Relaxed point defects in ZnIn2GeN4 (I-42m)

Each is one defect in a periodic cell, named by the atoms that it adds and removes. Nearby atoms may have rearranged, and its site needn't be the most stable one. Unless it was free, the lattice is the bulk crystal's, which may come from another functional.

C in place of one N atom (CGe16In32N63Zn16, charge -1), relaxed in r2SCAN:
128
Lattice="0 -9.5486 -9.395 -9.5486 0 -9.395 9.5486 0 -9.395" pbc="T T T"
Zn 0.003 -9.545 -28.174
In -2.365 -9.544 -25.832
In 2.372 -9.527 -25.828
C 1.143 -8.403 -24.515
Ge 0.012 -9.536 -23.503
Zn -2.375 -7.165 -23.486
Zn 2.372 -7.172 -23.51
N -1.139 -8.449 -22.429
N 3.692 -8.445 -22.428
N 1.105 -5.859 -22.431
In -0.004 -7.166 -21.16
In -4.77 -7.161 -21.14
N -3.502 -8.273 -19.828
N 1.273 -8.274 -19.838
N 6.044 -8.273 -19.835
N -1.274 -6.049 -19.833
N 3.5 -6.047 -19.832
N 1.274 -3.503 -19.835
Ge -2.389 -7.158 -18.793
Ge 2.385 -7.163 -18.799
Zn -0.001 -4.774 -18.792
Zn 4.772 -4.776 -18.789
N -6.034 -8.277 -17.778
N -1.275 -8.274 -17.752
N 3.498 -8.273 -17.752
N 8.263 -8.265 -17.767
N 1.275 -6.05 -17.752
N 6.044 -6.047 -17.756
N 3.501 -3.504 -17.755
N 1.283 -1.284 -17.766
N -3.5 -6.049 -17.745
N -1.27 -3.495 -17.749
In -2.392 -9.547 -16.446
In -9.529 -7.176 -16.434
In -4.792 -7.167 -16.443
In -0.001 -7.161 -16.445
In 4.775 -7.162 -16.444
In -7.169 -4.79 -16.444
In -2.386 -4.769 -16.444
In 2.385 -4.772 -16.444
In 0.003 -2.363 -16.437
N -3.661 -8.435 -15.137
N 1.112 -8.434 -15.136
N 5.886 -8.435 -15.138
N -5.875 -5.874 -15.131
N -1.113 -5.887 -15.137
N 3.66 -5.887 -15.135
N 8.421 -5.868 -15.136
N -3.657 -3.655 -15.134
N 1.111 -3.661 -15.137
N 5.885 -3.662 -15.138
N -1.138 -1.136 -15.114
N 3.679 -1.126 -15.136
Zn -2.39 -7.162 -14.095
Zn 2.388 -7.16 -14.09
Ge -4.77 -4.769 -14.098
Ge -0.001 -4.772 -14.097
Ge 4.775 -4.773 -14.095
Ge 9.542 -4.773 -14.095
Zn -2.389 -2.388 -14.089
Zn 2.384 -2.375 -14.09
Zn 7.159 -2.389 -14.094
Ge 4.776 -0.007 -14.095
N -1.112 -8.435 -13.054
N 3.663 -8.436 -13.054
N -3.66 -5.884 -13.056
N 1.112 -5.886 -13.054
N 5.886 -5.886 -13.054
N -5.885 -3.659 -13.055
N 3.662 -3.662 -13.054
N 8.432 -3.652 -13.052
N 5.897 -1.118 -13.052
N -1.116 -3.67 -13.05
N -3.671 -1.115 -13.05
N 1.098 -1.139 -13.033
In 2.381 -0.003 -11.765
In -2.389 -9.547 -11.743
In -4.773 -7.159 -11.747
In -0.001 -7.159 -11.743
In -7.161 -4.771 -11.746
In -2.391 -4.775 -11.745
In 2.386 -4.769 -11.745
In 7.163 -4.773 -11.747
In -4.777 -2.389 -11.745
In -0.006 -2.392 -11.738
In 4.774 -2.385 -11.746
In -2.393 -0.004 -11.738
N 1.275 -8.272 -10.442
N -1.28 -6.046 -10.441
N 3.504 -6.043 -10.446
N -3.503 -3.502 -10.437
N 1.274 -3.501 -10.432
N 6.049 -3.499 -10.436
N -6.048 -1.278 -10.441
N -1.28 -1.278 -10.43
N 3.498 -1.272 -10.438
N 8.275 -1.272 -10.437
Ge -2.392 -7.163 -9.401
Ge 2.391 -7.157 -9.399
Zn -0.001 -4.776 -9.396
Zn 4.774 -4.775 -9.393
Ge -7.164 -2.391 -9.401
Ge -2.39 -2.389 -9.397
Ge 2.389 -2.388 -9.398
Ge 7.163 -2.385 -9.396
Zn -4.777 0 -9.396
Zn 0.001 0.001 -9.4
Zn 4.775 -0.001 -9.397
N 1.271 -6.033 -8.383
N -1.277 -3.5 -8.359
N 3.499 -3.499 -8.35
N -3.501 -1.276 -8.359
N 1.275 -1.274 -8.357
N 6.053 -1.269 -8.355
In 0 -2.39 -7.051
In -2.389 -4.776 -7.049
In -4.778 -2.388 -7.049
In 4.779 -2.384 -7.049
In 2.387 0.001 -7.05
N 1.112 -3.659 -5.742
N -1.113 -1.112 -5.744
N 3.66 -1.112 -5.741
Zn 2.386 -2.389 -4.7
Ge -0.001 0 -4.702
Ge 4.776 0.001 -4.702
N 1.112 -1.112 -3.66
In 0 -2.388 -2.348
In 2.388 0 -2.348

Ni in place of one In atom (Ge8In15N32NiZn8, charge -1, atomic moments summing to 1.9 μB), relaxed in r2SCAN:
64
Lattice="-9.5486 0 0 0 -9.5486 0 -4.7743 -4.7743 9.395" pbc="T T T"
Zn -9.553 -9.494 0.031
Zn -4.777 -9.538 0.014
Ge -7.213 -7.155 0.018
Ge -2.361 -7.148 0.007
Zn -9.558 -4.812 0.032
Zn -4.78 -4.773 0.007
Ge -7.17 -2.382 0.008
Ge -2.382 -2.375 0.007
N -6.065 -8.27 1.036
N -3.502 -6.036 1.027
N -1.273 -3.496 1.04
N -8.279 -1.26 1.042
N -1.209 -8.166 1.082
N -8.371 -6.119 1.081
N -6.067 -3.509 1.051
N -3.485 -1.252 1.054
In -2.333 -9.485 2.327
In -4.775 -7.156 2.333
In -7.219 -4.83 2.324
In -4.77 -2.389 2.345
In -7.208 -9.5 2.367
Ni -9.523 -7.212 2.352
In -2.326 -4.832 2.35
In -9.549 -2.383 2.351
N -5.896 -10.65 3.64
N -8.487 -8.377 3.641
N -3.656 -8.429 3.643
N -10.565 -5.97 3.58
N -5.892 -5.887 3.642
N -3.638 -3.679 3.63
N -10.665 -10.652 3.652
N -8.427 -3.663 3.651
Ge -9.55 -9.516 4.679
Ge -4.775 -9.539 4.679
Zn -11.887 -7.156 4.654
Zn -7.194 -7.155 4.669
Ge -9.544 -4.812 4.66
Ge -4.769 -4.776 4.671
Zn -7.166 -2.386 4.685
Zn -2.381 -2.388 4.679
N -8.452 -10.658 5.73
N -3.661 -10.657 5.721
N -5.89 -8.425 5.725
N -8.428 -5.883 5.749
N -3.651 -5.893 5.714
N -10.655 -3.68 5.714
N -5.88 -3.663 5.72
N -10.67 -8.434 5.751
In -9.556 -11.941 7.044
In -4.778 -11.929 7.031
In -7.172 -9.542 7.029
In -9.55 -7.156 7.047
In -4.77 -7.156 7.041
In -11.933 -4.778 7.033
In -7.158 -4.761 7.047
In -11.946 -9.547 7.051
N -13.052 -13.054 8.328
N -6.052 -10.81 8.326
N -8.268 -13.042 8.361
N -10.843 -10.831 8.361
N -13.058 -8.275 8.364
N -8.271 -8.265 8.357
N -10.823 -6.045 8.361
N -6.036 -6.032 8.362

Ni in place of one In atom (Ge8In15N32NiZn8, charge +1, atomic moments summing to 1.8 μB), loosely relaxed in r2SCAN:
64
Lattice="-9.5486 0 0 0 -9.5486 0 -4.7743 -4.7743 9.395" pbc="T T T"
Zn -9.521 -9.533 0.021
Zn -4.773 -9.543 0.009
Ge -7.203 -7.212 0.007
Ge -2.346 -7.103 0.009
Zn -4.776 -4.775 0.01
Zn -0.027 -4.786 0.026
Ge -7.174 -2.388 0.011
Ge -2.376 -2.382 0.012
N -6.056 -8.283 1.035
N -3.491 -6.033 1.036
N -6.07 -3.527 1.05
N -3.479 -1.244 1.048
N -1.138 -8.129 1.138
N -8.411 -6.191 1.137
N -1.272 -3.497 1.056
N -8.277 -1.272 1.053
In -2.343 -9.504 2.344
Ni -9.553 -7.154 2.333
In -4.774 -7.159 2.325
In -7.205 -4.815 2.344
In -4.775 -2.384 2.346
In -7.2 -9.509 2.353
In -2.352 -4.804 2.357
In -9.548 -2.384 2.359
N -8.566 -8.314 3.528
N -10.532 -6.001 3.536
N -5.906 -10.645 3.638
N -3.655 -8.428 3.631
N -5.892 -5.893 3.632
N -3.644 -3.673 3.642
N -10.661 -10.646 3.651
N -8.433 -3.675 3.651
Ge -9.581 -9.497 4.675
Ge -4.777 -9.537 4.672
Zn -2.371 -7.178 4.666
Zn -7.183 -7.137 4.664
Ge -9.517 -4.817 4.679
Ge -4.776 -4.78 4.674
Zn -7.166 -2.38 4.684
Zn -2.386 -2.385 4.683
N -3.662 -10.652 5.716
N -8.453 -10.624 5.71
N -10.677 -8.415 5.749
N -5.906 -8.415 5.7
N -3.647 -5.903 5.705
N -10.644 -3.691 5.712
N -5.889 -3.665 5.716
N -8.419 -5.901 5.753
In -9.547 -11.933 7.047
In -4.774 -11.933 7.017
In -11.948 -9.549 7.048
In -7.164 -9.529 7.03
In -4.775 -7.161 7.039
In -11.933 -4.789 7.029
In -9.549 -7.159 7.066
In -7.147 -4.768 7.051
N -13.065 -13.07 8.325
N -6.03 -10.798 8.325
N -8.231 -13.032 8.384
N -10.862 -10.838 8.38
N -13.066 -8.294 8.375
N -8.267 -8.269 8.366
N -10.828 -6.052 8.367
N -6.027 -6.028 8.377

Ni in place of one In atom (Ge8In15N32NiZn8, charge +3), loosely relaxed in r2SCAN:
64
Lattice="-9.5486 0 0 0 -9.5486 0 -4.7743 -4.7743 9.395" pbc="T T T"
Zn -4.78 -9.555 0.02
Ge -7.203 -7.245 0.006
Ge -2.352 -7.099 0.013
Zn -4.786 -4.781 0.016
Zn -0.059 -4.774 0.016
Ge -7.18 -2.397 0.029
Ge -2.388 -2.396 0.025
Zn -9.517 -0.015 0.026
N -3.496 -6.05 1.047
N -6.067 -8.293 1.051
N -6.074 -3.539 1.059
N -1.278 -3.512 1.068
N -8.289 -1.281 1.072
N -3.491 -1.253 1.056
N -1.119 -8.125 1.194
N -8.442 -6.235 1.198
Ni -9.56 -7.158 2.349
In -4.781 -7.17 2.336
In -7.201 -9.524 2.354
In -2.368 -9.532 2.36
In -7.197 -4.808 2.36
In -2.375 -4.809 2.35
In -9.558 -2.397 2.372
In -4.786 -2.393 2.358
N -8.626 -8.271 3.506
N -10.497 -6.057 3.514
N -3.664 -8.438 3.64
N -5.896 -5.902 3.636
N -10.679 -10.663 3.658
N -5.927 -10.65 3.655
N -8.435 -3.683 3.66
N -3.641 -3.686 3.652
Zn -7.175 -11.934 4.701
Ge -9.636 -9.519 4.7
Ge -4.787 -9.546 4.685
Zn -2.408 -7.215 4.69
Zn -7.156 -7.115 4.697
Ge -9.482 -4.823 4.701
Ge -4.783 -4.788 4.679
Zn -2.396 -2.399 4.695
N -3.671 -10.665 5.723
N -8.47 -10.62 5.707
N -5.918 -8.417 5.707
N -3.646 -5.914 5.709
N -10.651 -3.721 5.711
N -5.899 -3.679 5.721
N -10.699 -8.41 5.766
N -8.418 -5.926 5.769
In -4.784 -11.945 7.017
In -7.175 -9.535 7.04
In -11.939 -4.807 7.041
In -9.551 -11.946 7.052
In -11.969 -9.564 7.062
In -9.56 -7.169 7.09
In -4.78 -7.169 7.053
In -7.147 -4.777 7.068
N -13.088 -13.088 8.342
N -6.027 -10.81 8.336
N -8.236 -13.04 8.398
N -10.878 -10.853 8.391
N -13.075 -8.305 8.397
N -8.274 -8.283 8.379
N -10.84 -6.057 8.386
N -6.03 -6.034 8.398

Ni in place of one In atom (Ge8In15N32NiZn8, charge -3, atomic moments summing to 1.8 μB), loosely relaxed in r2SCAN:
64
Lattice="-9.5486 0 0 0 -9.5486 0 -4.7743 -4.7743 9.395" pbc="T T T"
Zn -9.544 -9.509 0.018
Zn -4.772 -9.546 0.005
Ge -7.195 -7.168 0.009
Ge -2.334 -7.163 0.021
Zn -9.545 -4.827 0.028
Zn -4.77 -4.781 0.013
Ge -7.168 -2.389 0.01
Ge -2.378 -2.393 0.011
N -6.053 -8.278 1.032
N -3.482 -6.046 1.035
N -1.267 -3.514 1.046
N -8.278 -1.267 1.038
N -3.484 -1.264 1.046
N -1.169 -8.2 1.077
N -8.355 -6.156 1.083
N -6.066 -3.516 1.052
In -2.332 -9.491 2.318
In -4.774 -7.157 2.334
Ni -9.581 -7.125 2.336
In -7.225 -4.832 2.325
In -4.776 -2.384 2.345
In -7.225 -9.487 2.358
In -2.339 -4.822 2.374
In -9.548 -2.383 2.353
N -10.667 -10.647 3.648
N -5.902 -10.64 3.634
N -3.651 -8.427 3.64
N -8.53 -8.334 3.578
N -10.588 -5.945 3.639
N -5.899 -5.89 3.642
N -3.654 -3.671 3.646
N -8.434 -3.665 3.655
Ge -9.549 -9.496 4.655
Ge -4.772 -9.539 4.673
Zn -11.898 -7.155 4.67
Zn -7.214 -7.161 4.653
Ge -9.547 -4.799 4.688
Ge -4.78 -4.78 4.679
Zn -7.166 -2.38 4.677
Zn -2.381 -2.381 4.679
N -3.663 -10.655 5.722
N -8.443 -10.634 5.71
N -10.669 -8.433 5.745
N -5.897 -8.423 5.706
N -3.665 -5.893 5.724
N -10.653 -3.654 5.729
N -5.891 -3.659 5.72
N -8.427 -5.883 5.757
In -9.536 -11.924 7.047
In -4.774 -11.936 7.03
In -11.937 -9.549 7.048
In -7.162 -9.538 7.03
In -4.778 -7.169 7.042
In -11.929 -4.778 7.029
In -9.548 -7.163 7.051
In -7.153 -4.768 7.055
N -13.045 -13.058 8.325
N -6.048 -10.813 8.327
N -8.256 -13.04 8.372
N -10.83 -10.825 8.363
N -13.058 -8.286 8.368
N -8.274 -8.276 8.362
N -10.825 -6.051 8.359
N -6.04 -6.05 8.363

Ni in place of one In atom (Ge8In15N32NiZn8, charge -2, atomic moments summing to 1.2 μB), loosely relaxed in r2SCAN:
64
Lattice="-9.5486 0 0 0 -9.5486 0 -4.7743 -4.7743 9.395" pbc="T T T"
Zn -4.766 -9.552 0.012
Zn -9.536 -9.513 0.03
Ge -7.184 -7.175 0.011
Ge -2.33 -7.166 0.03
Zn -9.539 -4.83 0.036
Zn -4.764 -4.787 0.02
Ge -7.163 -2.393 0.016
Ge -2.371 -2.398 0.017
N -6.047 -8.284 1.039
N -3.478 -6.05 1.045
N -8.271 -1.273 1.048
N -1.162 -8.201 1.092
N -8.343 -6.164 1.084
N -6.06 -3.522 1.058
N -1.262 -3.519 1.055
N -3.477 -1.27 1.054
In -2.326 -9.494 2.325
In -4.769 -7.165 2.341
Ni -9.564 -7.127 2.342
In -7.218 -4.838 2.329
In -7.218 -9.492 2.365
In -2.332 -4.829 2.382
In -9.541 -2.39 2.36
In -4.771 -2.391 2.351
N -5.896 -10.648 3.64
N -3.647 -8.435 3.647
N -8.529 -8.342 3.581
N -10.584 -5.958 3.645
N -5.894 -5.897 3.647
N -10.661 -10.655 3.653
N -8.428 -3.675 3.661
N -3.649 -3.678 3.652
Ge -9.547 -9.503 4.662
Ge -4.77 -9.544 4.679
Zn -11.896 -7.164 4.681
Zn -7.213 -7.167 4.659
Ge -9.543 -4.807 4.694
Ge -4.778 -4.786 4.686
Zn -11.928 -2.386 4.686
Zn -7.161 -2.388 4.682
N -3.66 -10.66 5.729
N -8.439 -10.64 5.716
N -5.895 -8.428 5.714
N -3.663 -5.899 5.733
N -10.65 -3.661 5.735
N -5.885 -3.665 5.73
N -10.664 -8.44 5.756
N -8.423 -5.889 5.766
In -4.767 -11.942 7.037
In -7.157 -9.547 7.036
In -4.773 -7.175 7.049
In -11.923 -4.786 7.034
In -9.528 -11.933 7.05
In -11.932 -9.557 7.055
In -9.541 -7.171 7.058
In -7.148 -4.777 7.062
N -13.037 -13.066 8.33
N -6.041 -10.821 8.334
N -8.247 -13.047 8.38
N -10.819 -10.833 8.364
N -13.05 -8.291 8.373
N -8.265 -8.282 8.368
N -10.818 -6.058 8.364
N -6.032 -6.054 8.371

Ni in place of one In atom (Ge8In15N32NiZn8, atomic moments summing to 2.7 μB), loosely relaxed in r2SCAN:
64
Lattice="-9.5486 0 0 0 -9.5486 0 -4.7743 -4.7743 9.395" pbc="T T T"
Zn -9.538 -9.514 0.032
Zn -4.773 -9.543 0.009
Ge -7.199 -7.182 0.017
Ge -2.349 -7.136 0.016
Zn -9.561 -4.803 0.032
Zn -4.776 -4.775 0.007
Ge -7.172 -2.388 0.007
Ge -2.378 -2.381 0.008
N -6.053 -8.277 1.035
N -3.494 -6.04 1.033
N -6.065 -3.516 1.048
N -1.272 -3.499 1.049
N -8.277 -1.27 1.047
N -3.483 -1.254 1.048
N -1.178 -8.161 1.133
N -8.371 -6.158 1.133
In -2.347 -9.508 2.338
Ni -9.551 -7.156 2.337
In -4.773 -7.158 2.333
In -7.2 -4.811 2.338
In -4.775 -2.385 2.343
In -7.202 -9.506 2.35
In -2.35 -4.81 2.35
In -9.548 -2.384 2.355
N -8.55 -8.331 3.549
N -5.903 -10.642 3.638
N -3.656 -8.43 3.64
N -10.548 -5.983 3.554
N -5.889 -5.89 3.639
N -3.644 -3.675 3.638
N -10.667 -10.656 3.654
N -8.429 -3.665 3.653
Ge -9.572 -9.505 4.666
Ge -4.778 -9.536 4.678
Zn -11.904 -7.166 4.659
Zn -7.196 -7.147 4.658
Ge -9.526 -4.811 4.668
Ge -4.773 -4.78 4.676
Zn -7.165 -2.381 4.683
Zn -2.385 -2.387 4.684
N -3.666 -10.654 5.723
N -8.45 -10.629 5.711
N -10.671 -8.423 5.746
N -5.904 -8.418 5.71
N -8.426 -5.892 5.749
N -3.646 -5.897 5.713
N -10.651 -3.689 5.713
N -5.883 -3.664 5.72
In -9.548 -11.935 7.039
In -4.775 -11.934 7.027
In -11.943 -9.548 7.045
In -7.164 -9.538 7.035
In -4.774 -7.159 7.04
In -11.934 -4.782 7.038
In -7.151 -4.769 7.046
In -9.55 -7.159 7.056
N -13.057 -13.057 8.336
N -6.039 -10.81 8.334
N -8.246 -13.037 8.368
N -10.851 -10.835 8.367
N -13.063 -8.29 8.369
N -8.268 -8.269 8.36
N -10.827 -6.051 8.362
N -6.031 -6.029 8.37

Ni in place of one In atom (Ge8In15N32NiZn8, charge +2, atomic moments summing to 0.9 μB), loosely relaxed in r2SCAN:
64
Lattice="-9.5486 0 0 0 -9.5486 0 -4.7743 -4.7743 9.395" pbc="T T T"
Zn -9.516 -9.542 0.02
Zn -4.772 -9.542 0.009
Ge -7.21 -7.221 0.004
Zn -4.779 -4.773 0.004
Zn -0.04 -4.773 0.013
Ge -7.175 -2.385 0.014
Ge -2.374 -2.383 0.014
N -6.063 -8.277 1.038
N -3.489 -6.038 1.033
N -6.07 -3.528 1.047
N -3.477 -1.24 1.047
N -1.269 -3.496 1.059
N -8.279 -1.266 1.06
N -1.132 -8.102 1.157
N -8.444 -6.194 1.159
In -7.196 -9.506 2.35
In -2.345 -9.51 2.346
Ni -9.553 -7.163 2.339
In -4.772 -7.159 2.324
In -7.198 -4.813 2.343
In -2.351 -4.807 2.342
In -4.775 -2.385 2.343
In -9.547 -2.385 2.363
N -8.594 -8.283 3.531
N -10.503 -6.043 3.517
N -5.91 -10.639 3.637
N -3.652 -8.427 3.629
N -5.888 -5.893 3.627
N -8.426 -3.677 3.649
N -3.633 -3.68 3.636
N -10.661 -10.645 3.651
Zn -7.163 -11.926 4.683
Ge -9.6 -9.501 4.689
Ge -4.775 -9.537 4.672
Zn -2.383 -7.195 4.676
Zn -7.164 -7.128 4.675
Ge -9.48 -4.824 4.685
Ge -4.774 -4.78 4.668
Zn -2.385 -2.388 4.681
N -3.659 -10.655 5.711
N -8.458 -10.622 5.706
N -5.901 -8.412 5.7
N -3.637 -5.904 5.698
N -10.645 -3.714 5.696
N -5.887 -3.666 5.711
N -10.681 -8.408 5.759
N -8.406 -5.912 5.762
In -9.551 -11.937 7.039
In -4.778 -11.929 7.008
In -7.166 -9.523 7.025
In -4.773 -7.158 7.039
In -11.934 -4.793 7.031
In -11.958 -9.549 7.05
In -9.548 -7.158 7.078
In -7.14 -4.764 7.054
N -13.078 -13.073 8.327
N -6.028 -10.794 8.317
N -8.236 -13.029 8.381
N -10.874 -10.844 8.38
N -13.068 -8.29 8.379
N -8.265 -8.27 8.369
N -10.829 -6.044 8.373
N -6.022 -6.019 8.384
Ge -7.122 -11.866 9.389

Fe in place of one Ge atom (FeGe7In16N32Zn8, atomic moments summing to 3.7 μB), loosely relaxed in r2SCAN:
64
Lattice="-9.5486 0 0 0 -9.5486 0 -4.7743 -4.7743 9.395" pbc="T T T"
Zn -9.553 -9.547 0.014
Ge -2.391 -7.16 0.007
Zn 0 -4.773 0.001
Ge -7.166 -2.386 0.008
Zn -4.778 -0.002 0.001
N -6.063 -8.28 1.04
N -8.275 -6.05 1.033
N -3.507 -6.044 1.039
N -6.05 -3.501 1.04
N -1.271 -3.488 1.041
N -3.501 -1.276 1.034
N -1.278 -8.274 1.058
N -8.28 -1.271 1.061
In -4.783 -7.161 2.339
In -7.167 -4.775 2.344
In -2.39 -4.768 2.34
In -4.776 -2.385 2.344
In -2.39 -9.558 2.367
In -7.173 -9.54 2.378
In -9.542 -7.162 2.367
In -9.56 -2.378 2.379
N -3.676 -8.434 3.648
N -10.666 -5.877 3.648
N -10.702 -10.687 3.712
N -5.885 -10.665 3.656
N -8.413 -8.399 3.71
N -5.886 -5.883 3.652
N -8.435 -3.667 3.656
N -3.669 -3.665 3.652
Fe -9.563 -9.537 4.696
Ge -4.78 -9.545 4.697
Zn -7.146 -7.136 4.709
Zn -2.418 -7.134 4.672
Ge -9.555 -4.771 4.696
Ge -4.779 -4.772 4.695
Zn -7.149 -2.402 4.701
Zn -2.417 -2.405 4.711
N -8.417 -10.683 5.689
N -3.676 -10.66 5.744
N -10.695 -8.405 5.671
N -5.884 -8.431 5.741
N -8.439 -5.876 5.743
N -3.669 -5.882 5.738
N -10.669 -3.668 5.74
N -5.885 -3.666 5.742
In -9.54 -11.931 7.02
In -7.169 -9.56 7.02
In -11.932 -9.543 7.021
In -9.556 -7.167 7.021
In -4.775 -7.16 7.048
In -11.94 -4.776 7.048
In -4.783 -11.935 7.054
In -7.165 -4.769 7.053
N -10.822 -10.822 8.334
N -8.276 -8.278 8.334
N -13.054 -13.053 8.354
N -8.28 -13.046 8.359
N -6.054 -10.819 8.36
N -13.042 -8.275 8.351
N -10.825 -6.058 8.351
N -6.046 -6.045 8.354
Ge -11.939 -11.935 9.384
Zn -9.551 -9.547 9.385
Ge -7.164 -7.16 9.384

Fe in place of one Ge atom (FeGe7In16N32Zn8, charge +2, atomic moments summing to 1.9 μB), relaxed in r2SCAN:
64
Lattice="-9.5486 0 0 0 -9.5486 0 -4.7743 -4.7743 9.395" pbc="T T T"
Zn -4.777 -9.546 0.002
Zn -4.778 -4.772 0.013
Zn -0.004 -4.772 0.002
Ge -7.164 -2.387 0.001
N -1.277 -8.275 1.038
N -8.277 -6.053 1.047
N -3.504 -6.048 1.04
N -6.055 -3.497 1.042
N -8.284 -1.267 1.045
N -3.499 -1.274 1.047
N -6.06 -8.278 1.053
N -1.273 -3.491 1.053
In -7.154 -9.566 2.344
In -2.404 -9.527 2.337
In -4.774 -7.157 2.347
In -9.573 -7.147 2.337
In -7.162 -4.769 2.347
In -2.395 -4.777 2.347
In -9.534 -2.396 2.344
In -4.781 -2.39 2.347
N -5.898 -10.661 3.668
N -10.603 -10.597 3.72
N -8.507 -8.501 3.718
N -3.656 -8.439 3.665
N -10.662 -5.896 3.665
N -5.894 -5.891 3.655
N -8.44 -3.653 3.668
N -3.659 -3.656 3.656
Fe -9.561 -9.54 4.694
Ge -4.778 -9.547 4.698
Zn -7.143 -7.135 4.732
Zn -2.418 -7.135 4.657
Ge -9.553 -4.774 4.698
Ge -4.78 -4.771 4.698
Zn -7.137 -2.414 4.655
Zn -2.414 -2.405 4.733
N -3.654 -10.657 5.732
N -8.515 -10.586 5.66
N -10.597 -8.503 5.675
N -5.901 -8.434 5.725
N -8.442 -5.898 5.731
N -3.663 -5.889 5.736
N -10.665 -3.651 5.726
N -5.894 -3.657 5.739
In -9.574 -11.947 7.049
In -4.775 -11.938 7.048
In -7.154 -9.526 7.049
In -4.782 -7.154 7.045
In -11.945 -4.769 7.044
In -7.161 -4.776 7.048
In -11.952 -9.566 7.058
In -9.534 -7.148 7.058
N -8.281 -13.04 8.341
N -6.059 -10.817 8.341
N -13.046 -8.273 8.343
N -10.827 -6.053 8.344
N -13.05 -13.048 8.354
N -10.818 -10.817 8.353
N -8.282 -8.281 8.353
N -6.052 -6.049 8.354
Ge -11.941 -11.938 9.393
Ge -7.17 -11.929 9.393
Ge -7.161 -7.158 9.393
Zn -4.778 -4.772 9.389

Fe in place of one Ge atom (FeGe7In16N32Zn8, charge +4), relaxed in r2SCAN:
64
Lattice="-9.5486 0 0 0 -9.5486 0 -4.7743 -4.7743 9.395" pbc="T T T"
Zn -9.546 -4.78 0.001
Zn -4.771 -4.779 0.014
Ge -7.154 -2.395 0.005
Zn -4.768 -0.002 0
N -6.048 -8.286 1.044
N -1.261 -8.287 1.028
N -8.261 -6.053 1.037
N -3.497 -6.053 1.027
N -6.046 -3.504 1.036
N -1.263 -3.501 1.044
N -8.285 -1.265 1.033
N -3.496 -1.288 1.037
In -7.135 -9.578 2.325
In -2.41 -9.528 2.311
In -4.763 -7.156 2.336
In -9.569 -7.139 2.312
In -7.143 -4.783 2.338
In -2.392 -4.786 2.335
In -9.52 -2.414 2.325
In -4.768 -2.406 2.336
N -3.651 -3.669 3.648
N -5.891 -10.671 3.666
N -10.561 -10.57 3.726
N -8.53 -8.538 3.725
N -3.641 -8.447 3.658
N -10.651 -5.908 3.659
N -5.881 -5.899 3.65
N -8.426 -3.657 3.667
Zn -2.43 -7.12 4.633
Zn -7.078 -2.47 4.611
Ge -4.763 -9.554 4.689
Fe -9.552 -9.546 4.687
Zn -7.096 -7.108 4.746
Ge -9.543 -4.786 4.688
Ge -4.765 -4.784 4.688
Zn -2.441 -2.454 4.744
N -8.538 -10.559 5.628
N -10.566 -8.532 5.646
N -3.632 -10.666 5.718
N -5.892 -8.442 5.714
N -8.432 -5.917 5.719
N -3.647 -5.901 5.731
N -10.655 -3.657 5.713
N -5.878 -3.671 5.733
In -4.764 -11.952 7.046
In -4.769 -7.158 7.049
In -11.939 -4.78 7.049
In -7.145 -4.784 7.047
In -9.575 -11.969 7.06
In -11.952 -9.577 7.069
In -7.129 -9.524 7.062
In -9.52 -7.146 7.07
N -8.27 -13.051 8.334
N -6.045 -10.828 8.335
N -13.037 -8.279 8.342
N -10.818 -6.061 8.342
N -13.038 -13.057 8.35
N -10.8 -10.818 8.351
N -8.279 -8.299 8.351
N -6.04 -6.058 8.351
Ge -11.932 -11.947 9.386
Ge -7.164 -11.933 9.386
Ge -7.15 -7.165 9.385
Zn -4.773 -4.774 9.378

Fe in place of one Ge atom (FeGe7In16N32Zn8, charge -4, atomic moments summing to 3.7 μB), relaxed in r2SCAN:
64
Lattice="-9.5486 0 0 0 -9.5486 0 -4.7743 -4.7743 9.395" pbc="T T T"
Zn -9.553 -9.548 0.019
Zn -4.778 -9.549 0.006
Ge -2.387 -7.17 0.011
Ge -7.169 -2.378 0.012
N -6.049 -8.272 1.019
N -8.28 -6.032 1.011
N -3.511 -6.044 1.032
N -6.045 -3.5 1.039
N -1.277 -3.513 1.012
N -3.509 -1.275 1.017
N -1.279 -8.277 1.058
N -8.279 -1.269 1.055
In -4.786 -7.167 2.341
In -7.172 -4.779 2.339
In -2.39 -4.766 2.338
In -4.769 -2.375 2.344
In -2.379 -9.574 2.377
In -7.181 -9.522 2.378
In -9.534 -7.162 2.365
In -9.574 -2.379 2.367
N -10.758 -10.767 3.629
N -5.88 -10.664 3.65
N -3.678 -8.428 3.646
N -8.346 -8.321 3.628
N -10.673 -5.867 3.646
N -5.88 -5.873 3.649
N -8.434 -3.675 3.648
N -3.679 -3.673 3.651
Fe -9.549 -9.545 4.695
Ge -4.777 -9.547 4.697
Zn -7.153 -7.148 4.683
Zn -2.401 -7.148 4.707
Ge -9.552 -4.773 4.699
Ge -4.778 -4.775 4.699
Zn -7.154 -2.398 4.713
Zn -2.401 -2.397 4.681
N -3.679 -10.665 5.749
N -5.878 -8.43 5.744
N -8.432 -5.869 5.749
N -3.674 -5.876 5.744
N -10.673 -3.675 5.745
N -5.879 -3.674 5.743
N -8.345 -10.771 5.766
N -10.758 -8.329 5.754
In -9.534 -11.93 7.03
In -7.179 -9.572 7.019
In -11.925 -9.52 7.017
In -9.576 -7.167 7.026
In -4.789 -11.929 7.054
In -4.771 -7.168 7.052
In -11.936 -4.778 7.056
In -7.168 -4.764 7.057
N -10.828 -10.817 8.338
N -8.279 -8.275 8.336
N -13.061 -13.051 8.358
N -8.281 -13.062 8.382
N -6.049 -10.823 8.376
N -13.056 -8.272 8.374
N -10.827 -6.033 8.38
N -6.046 -6.044 8.357
Ge -11.937 -11.927 9.382
Zn -9.552 -9.545 9.373
Zn -4.777 -9.548 9.383
Ge -7.169 -7.168 9.382
